Relaxed structures: R-3m RbErO2(0001) on R-3m LiCoO2(10-14)

8 cells of RbErO2(0001) on 5 of LiCoO2(10-14), with [1-100] along [20-2-1]; the film is strained by +2.3% and −4.9% in the plane and +0.8% along its normal. The learned potential PET-MAD placed the film on the substrate, for up to three pairs of terminations. DFT then relaxed up to 6 Å on each side of the interface, with the rest of the substrate held and the rest of the film rigid, and the same atoms of each slab alone.

The interface (45 Co, 24 Er, 45 Li, 138 O and 24 Rb atoms), relaxed in r2SCAN+rVV10:
276
Lattice="0 5.641 0 -14.0153 0 0 0 0 51.84" pbc="T T F"
Li -11.211 0.209 6.819
Li -8.408 0.209 6.819
Li -5.605 0.209 6.819
Li -2.802 0.209 6.819
Li 0.001 0.209 6.819
O -12.612 1.705 6.82
O -9.809 1.705 6.82
O -7.006 1.705 6.82
O -4.203 1.705 6.82
O -1.399 1.705 6.82
Co -11.211 2.945 6.924
Co -8.408 2.945 6.924
Co -5.605 2.945 6.924
Co -2.802 2.945 6.924
Co 0.001 2.945 6.924
O -12.613 4.269 6.938
O -9.809 4.269 6.938
O -7.006 4.269 6.938
O -4.203 4.269 6.938
O -1.4 4.269 6.938
O -11.212 3.083 8.75
O -8.409 3.083 8.75
O -5.606 3.083 8.75
O -2.803 3.083 8.75
O 0 3.083 8.75
Li -12.617 1.497 8.827
Li -9.813 1.497 8.827
Li -7.01 1.497 8.827
Li -4.207 1.497 8.827
Li -1.404 1.497 8.827
Co -12.614 4.366 8.857
Co -9.811 4.366 8.857
Co -7.008 4.366 8.857
Co -4.205 4.366 8.857
Co -1.401 4.366 8.857
O -11.212 0.011 8.953
O -8.409 0.011 8.953
O -5.606 0.011 8.953
O -2.803 0.011 8.953
O 0.001 0.011 8.953
O -12.614 4.445 10.784
O -9.811 4.445 10.784
O -7.008 4.445 10.784
O -4.205 4.445 10.784
O -1.401 4.445 10.784
Co -11.212 0.104 10.861
Co -8.409 0.104 10.861
Co -5.606 0.104 10.861
Co -2.803 0.104 10.861
Co 0 0.104 10.861
O -12.614 1.405 10.938
O -9.811 1.405 10.938
O -7.008 1.405 10.938
O -4.205 1.405 10.938
O -1.401 1.405 10.938
Li -11.212 2.925 10.861
Li -8.409 2.925 10.861
Li -5.606 2.925 10.861
Li -2.803 2.925 10.861
Li 0 2.925 10.861
O -11.212 0.197 12.772
O -8.409 0.197 12.772
O -5.606 0.197 12.772
O -2.803 0.197 12.772
O 0 0.197 12.772
Co -12.614 1.497 12.849
Co -9.811 1.497 12.849
Co -7.008 1.497 12.849
Co -4.205 1.497 12.849
Co -1.401 1.497 12.849
Li -12.614 4.318 12.849
Li -9.811 4.318 12.849
Li -7.008 4.318 12.849
Li -4.205 4.318 12.849
Li -1.401 4.318 12.849
O -11.212 2.798 12.926
O -8.409 2.798 12.926
O -5.606 2.798 12.926
O -2.803 2.798 12.926
O 0 2.798 12.926
Li -11.212 0.07 14.837
Li -8.409 0.07 14.837
Li -5.606 0.07 14.837
Li -2.803 0.07 14.837
Li 0 0.07 14.837
O -12.614 1.59 14.76
O -9.811 1.59 14.76
O -7.008 1.59 14.76
O -4.205 1.59 14.76
O -1.401 1.59 14.76
Co -11.212 2.89 14.837
Co -8.409 2.89 14.837
Co -5.606 2.89 14.837
Co -2.803 2.89 14.837
Co 0 2.89 14.837
O -12.614 4.191 14.914
O -9.811 4.191 14.914
O -7.008 4.191 14.914
O -4.205 4.191 14.914
O -1.401 4.191 14.914
O -11.212 2.983 16.748
O -8.409 2.983 16.748
O -5.606 2.983 16.748
O -2.803 2.983 16.748
O 0 2.983 16.748
Li -12.614 1.462 16.825
Li -9.811 1.462 16.825
Li -7.008 1.462 16.825
Li -4.205 1.462 16.825
Li -1.401 1.462 16.825
Co -12.614 4.283 16.825
Co -9.811 4.283 16.825
Co -7.008 4.283 16.825
Co -4.205 4.283 16.825
Co -1.401 4.283 16.825
O -11.212 5.584 16.902
O -8.409 5.584 16.902
O -5.606 5.584 16.902
O -2.803 5.584 16.902
O 0 5.584 16.902
O -12.614 4.375 18.737
O -9.81 4.375 18.737
O -7.008 4.376 18.737
O -4.205 4.376 18.737
O -1.402 4.375 18.737
Co -11.212 0.033 18.816
Co -8.409 0.034 18.815
Co -5.606 0.034 18.815
Co -2.803 0.033 18.816
Co 0 0.032 18.816
Li -11.213 2.848 18.796
Li -8.41 2.849 18.795
Li -5.606 2.849 18.795
Li -2.803 2.848 18.796
Li 0 2.848 18.796
O -12.614 1.331 18.898
O -9.811 1.332 18.896
O -7.008 1.332 18.895
O -4.204 1.332 18.896
O -1.401 1.331 18.898
O -11.21 0.125 20.722
O -8.407 0.128 20.721
O -5.607 0.128 20.721
O -2.805 0.126 20.722
O -0.001 0.124 20.722
Co -12.613 1.419 20.82
Co -9.81 1.423 20.819
Co -7.007 1.426 20.817
Co -4.205 1.424 20.818
Co -1.402 1.42 20.82
Li -12.614 4.249 20.841
Li -9.811 4.248 20.839
Li -7.008 4.248 20.837
Li -4.205 4.248 20.838
Li -1.402 4.248 20.841
O -11.213 2.703 20.915
O -8.41 2.708 20.912
O -5.606 2.709 20.911
O -2.802 2.704 20.914
O 0 2.7 20.916
O -12.612 1.512 22.735
O -9.807 1.516 22.733
O -7.007 1.52 22.73
O -4.208 1.517 22.731
O -1.404 1.512 22.734
Li -11.199 5.575 22.725
Li -8.397 5.58 22.716
Li -5.613 5.582 22.714
Li -2.819 5.576 22.721
Li -0.004 5.572 22.729
Co -11.21 2.843 22.771
Co -8.407 2.847 22.772
Co -5.607 2.848 22.773
Co -2.805 2.844 22.773
Co 0 2.841 22.77
O -12.614 4.086 22.888
O -9.813 4.091 22.899
O -7.008 4.095 22.908
O -4.203 4.092 22.904
O -1.4 4.087 22.893
Rb -12.404 5.147 25.828
Rb -8.895 5.121 25.823
Rb -5.402 5.102 25.82
Rb -1.905 5.147 25.824
O -10.655 4.167 27.711
O -7.152 4.162 27.715
O -3.65 4.165 27.713
O -0.146 4.17 27.708
O -12.409 1.24 27.823
O -8.905 1.236 27.817
O -5.401 1.235 27.814
O -1.897 1.239 27.822
Er -12.409 3.197 28.807
Er -8.905 3.194 28.809
Er -5.401 3.193 28.81
Er -1.897 3.197 28.807
Er -10.656 0.389 28.925
Er -7.152 0.387 28.922
Er -3.65 0.389 28.923
Er -0.145 0.391 28.926
O -10.656 2.319 30.013
O -7.152 2.316 30.014
O -3.649 2.318 30.013
O -0.145 2.321 30.013
O -12.409 5.074 30.064
O -8.904 5.073 30.063
O -5.401 5.073 30.062
O -1.897 5.074 30.063
Rb -12.408 1.4 32.121
Rb -8.904 1.4 32.121
Rb -5.401 1.4 32.121
Rb -1.897 1.4 32.121
Rb -10.656 4.22 32.121
Rb -7.152 4.22 32.121
Rb -3.649 4.22 32.121
Rb -0.145 4.22 32.121
O -10.656 0.432 34.233
O -7.152 0.432 34.233
O -3.648 0.432 34.233
O -0.144 0.432 34.233
O -12.408 3.252 34.233
O -8.904 3.252 34.233
O -5.4 3.252 34.233
O -1.896 3.252 34.233
Er -10.656 2.339 35.381
Er -7.152 2.339 35.381
Er -3.648 2.339 35.381
Er -0.144 2.339 35.381
Er -12.408 5.16 35.381
Er -8.904 5.16 35.381
Er -5.4 5.16 35.381
Er -1.896 5.16 35.381
O -12.408 1.426 36.528
O -8.904 1.426 36.528
O -5.4 1.426 36.528
O -1.896 1.426 36.528
O -10.656 4.246 36.528
O -7.152 4.246 36.528
O -3.648 4.246 36.528
O -0.144 4.246 36.528
Rb -10.656 0.459 38.639
Rb -7.152 0.459 38.639
Rb -3.649 0.459 38.639
Rb -0.145 0.459 38.639
Rb -12.408 3.28 38.639
Rb -8.904 3.28 38.639
Rb -5.401 3.28 38.639
Rb -1.897 3.28 38.639
O -10.661 2.365 40.746
O -7.157 2.365 40.746
O -3.654 2.365 40.746
O -0.15 2.365 40.746
O -12.415 5.255 40.691
O -8.911 5.255 40.691
O -5.407 5.255 40.691
O -1.903 5.255 40.691
Er -10.66 4.3 41.855
Er -7.156 4.3 41.855
Er -3.653 4.3 41.855
Er -0.149 4.3 41.855
Er -12.412 1.492 41.983
Er -8.909 1.492 41.983
Er -5.405 1.492 41.983
Er -1.901 1.492 41.983
O -12.413 3.451 43.008
O -8.909 3.451 43.008
O -5.405 3.451 43.008
O -1.902 3.451 43.008
O -10.66 0.521 43.115
O -7.156 0.521 43.115
O -3.652 0.521 43.115
O -0.148 0.521 43.115
Rb -12.408 5.195 44.974
Rb -8.904 5.195 44.974
Rb -5.401 5.195 44.974
Rb -1.897 5.195 44.974

The strained slab of R-3m RbErO2(0001) alone (24 Er, 48 O and 24 Rb atoms), relaxed in r2SCAN+rVV10:
96
Lattice="0 5.641 0 -14.0153 0 0 0 0 33.6" pbc="T T F"
Rb -12.407 5.153 7.323
Rb -8.905 5.153 7.323
Rb -5.4 5.151 7.322
Rb -1.896 5.152 7.323
O -10.657 4.181 9.1
O -7.153 4.181 9.1
O -3.649 4.181 9.1
O -0.145 4.181 9.1
O -12.409 1.245 9.217
O -8.905 1.245 9.217
O -5.401 1.245 9.216
O -1.897 1.245 9.217
Er -12.409 3.196 10.232
Er -8.905 3.196 10.231
Er -5.401 3.196 10.232
Er -1.897 3.196 10.232
Er -10.656 0.394 10.354
Er -7.153 0.394 10.354
Er -3.649 0.394 10.354
Er -0.145 0.394 10.354
O -10.656 2.331 11.413
O -7.153 2.331 11.412
O -3.649 2.331 11.412
O -0.145 2.331 11.413
O -12.408 5.08 11.469
O -8.905 5.08 11.469
O -5.401 5.08 11.469
O -1.897 5.08 11.469
Rb -12.407 1.412 13.544
Rb -8.903 1.412 13.544
Rb -5.4 1.412 13.544
Rb -1.896 1.412 13.544
Rb -10.655 4.232 13.544
Rb -7.152 4.232 13.544
Rb -3.648 4.232 13.544
Rb -0.144 4.232 13.544
O -10.655 0.444 15.656
O -7.151 0.444 15.656
O -3.648 0.444 15.656
O -0.144 0.444 15.656
O -12.407 3.264 15.656
O -8.903 3.264 15.656
O -5.399 3.264 15.656
O -1.896 3.264 15.656
Er -10.655 2.351 16.803
Er -7.151 2.351 16.803
Er -3.648 2.351 16.803
Er -0.144 2.351 16.803
Er -12.407 5.172 16.803
Er -8.903 5.172 16.803
Er -5.399 5.172 16.803
Er -1.896 5.172 16.803
O -12.407 1.438 17.951
O -8.903 1.438 17.951
O -5.399 1.438 17.951
O -1.896 1.438 17.951
O -10.655 4.258 17.951
O -7.151 4.258 17.951
O -3.647 4.258 17.951
O -0.144 4.258 17.951
Rb -10.655 0.472 20.062
Rb -7.152 0.472 20.062
Rb -3.648 0.472 20.062
Rb -0.144 0.472 20.062
Rb -12.407 3.292 20.062
Rb -8.903 3.292 20.062
Rb -5.4 3.292 20.062
Rb -1.896 3.292 20.062
O -12.414 5.267 22.114
O -8.91 5.267 22.114
O -5.406 5.267 22.114
O -1.902 5.267 22.114
O -10.66 2.377 22.169
O -7.157 2.377 22.169
O -3.653 2.377 22.169
O -0.149 2.377 22.169
Er -10.659 4.312 23.277
Er -7.156 4.312 23.277
Er -3.652 4.312 23.277
Er -0.148 4.312 23.277
Er -12.412 1.504 23.406
Er -8.908 1.504 23.406
Er -5.404 1.504 23.406
Er -1.9 1.504 23.406
O -12.412 3.463 24.431
O -8.908 3.463 24.431
O -5.405 3.463 24.431
O -1.901 3.463 24.431
O -10.659 0.533 24.538
O -7.155 0.533 24.538
O -3.651 0.533 24.538
O -0.148 0.533 24.538
Rb -12.407 5.207 26.397
Rb -8.903 5.207 26.397
Rb -5.4 5.207 26.397
Rb -1.896 5.207 26.397
